Relaxed crystal structures

NpTe (Fm-3m), relaxed in r2SCAN+rVV10:
{"group": "Fm-3m", "cell": {"a": 6.271}, "sites": [["Np", "4a", 0, 0, 0], ["Te", "4b", 0.5, 0.5, 0.5]]}

Np3Te4 (I-43d), relaxed in r2SCAN+rVV10:
{"group": "I-43d", "cell": {"a": 9.446}, "sites": [["Np", "12a", 0.375, 0, 0.25], ["Te", "16c", 0.0749, 0.0749, 0.0749]]}

NpSbTe (P4/nmm), relaxed in r2SCAN+rVV10:
{"group": "P4/nmm", "origin": 2, "cell": {"a": 4.318, "c": 9.294}, "sites": [["Np", "2c", 0.25, 0.25, 0.2747], ["Te", "2c", 0.25, 0.25, 0.6289], ["Sb", "2a", 0.75, 0.25, 0]]}

NpPd2Te (Fm-3m), relaxed in r2SCAN+rVV10:
{"group": "Fm-3m", "cell": {"a": 6.889}, "sites": [["Np", "4a", 0, 0, 0], ["Te", "4b", 0.5, 0.5, 0.5], ["Pd", "8c", 0.25, 0.25, 0.25]]}

CoNpTe (F-43m), relaxed in r2SCAN+rVV10:
{"group": "F-43m", "cell": {"a": 6.302}, "sites": [["Np", "4a", 0, 0, 0], ["Te", "4b", 0.5, 0.5, 0.5], ["Co", "4c", 0.25, 0.25, 0.25]]}
